Relaxed structures: In0.125Al0.875As/AlAs on In0.0625Ga0.9375As(001)

Each layer is strained to the substrate's lattice, and an alloy is one quasirandom cell.

A superlattice of the two layers (Al44As48In4), relaxed in r2SCAN:
96
Lattice="8.0299 0 0 0 8.0299 0 0 0 34.2173" pbc="T T T"
Al 0.023 4.034 0.721
Al 3.994 4.034 0.728
In 0.026 8.014 0.719
Al 3.991 8.013 0.725
As 6.026 4.12 2.088
As 2.006 4.017 2.187
As 5.926 7.929 2.176
As 2.106 0.001 2.273
Al 2.021 2.026 3.643
In 6.011 2.03 3.632
Al 2.021 6.007 3.644
Al 6.01 6.004 3.639
As 0.095 2.008 5.137
As 4.017 6.01 5.074
As 8.029 6.021 5.053
As 3.92 2.015 5.158
Al 0.014 4.031 6.506
Al 4.004 4.03 6.508
Al 0.013 8.013 6.507
Al 4.003 8.011 6.511
As 6.022 0 7.918
As 2.019 4.027 7.919
As 6.013 4.015 7.898
As 2.008 8.019 7.939
Al 2.024 2.021 9.33
Al 6.006 2.02 9.329
Al 2.022 6.011 9.329
Al 6.004 6.01 9.326
As 0.001 2.102 10.7
As 0.008 5.927 10.68
As 4.014 2.006 10.784
As 4.003 6.025 10.763
Al 0.019 4.028 12.194
Al 4 4.028 12.192
In 0.022 8.019 12.206
Al 3.997 8.017 12.198
As 2.011 4.014 13.65
As 6.024 4.112 13.564
As 2.112 0.004 13.748
As 5.922 7.934 13.663
Al 2.027 2.03 15.116
In 6.006 2.034 15.121
Al 2.026 6.001 15.11
Al 6.006 5.998 15.113
As 0.002 6.016 16.512
As 0.101 2.01 16.608
As 3.914 2.025 16.648
As 4.014 5.998 16.552
Al 0.019 4.035 17.974
Al 3.998 4.034 18.015
Al 0.018 8.007 17.964
Al 3.999 8.006 17.976
As 1.998 4.036 19.42
As 6.033 4.017 19.38
As 2.005 8.007 19.403
As 6.026 8.025 19.364
Al 2.004 2.003 20.794
Al 6.026 2.003 20.784
Al 2.004 6.025 20.834
Al 6.026 6.025 20.792
As 4.018 2.006 22.199
As 8.027 2.005 22.204
As 4.026 6.023 22.215
As 8.019 6.024 22.221
Al 4.019 0.003 23.618
Al 8.027 0.003 23.619
Al 4.018 4.011 23.618
Al 8.026 4.011 23.619
As 2.006 0 25.023
As 6.024 0.002 25.028
As 2.007 4.014 25.027
As 6.023 4.013 25.033
Al 2.004 2.004 26.436
Al 6.025 2.004 26.437
Al 2.004 6.026 26.437
Al 6.025 6.026 26.437
As 4.016 1.997 27.835
As 4.015 6.033 27.84
As 8.028 2.005 27.852
As 8.029 6.026 27.856
Al 4.017 4.012 29.222
Al 4.017 0.004 29.264
Al 8.026 0.004 29.272
Al 8.025 4.012 29.261
As 2.028 4.005 30.635
As 2.01 0.011 30.675
As 6.017 0.004 30.692
As 5.999 4.013 30.653
Al 2.026 6.006 32.041
Al 2.027 2.026 32.082
Al 6 2.025 32.091
Al 5.999 6.006 32.08
As 0.003 2.108 33.447
As 0.018 5.923 33.408
As 4.009 2.01 33.542
As 3.99 6.022 33.503
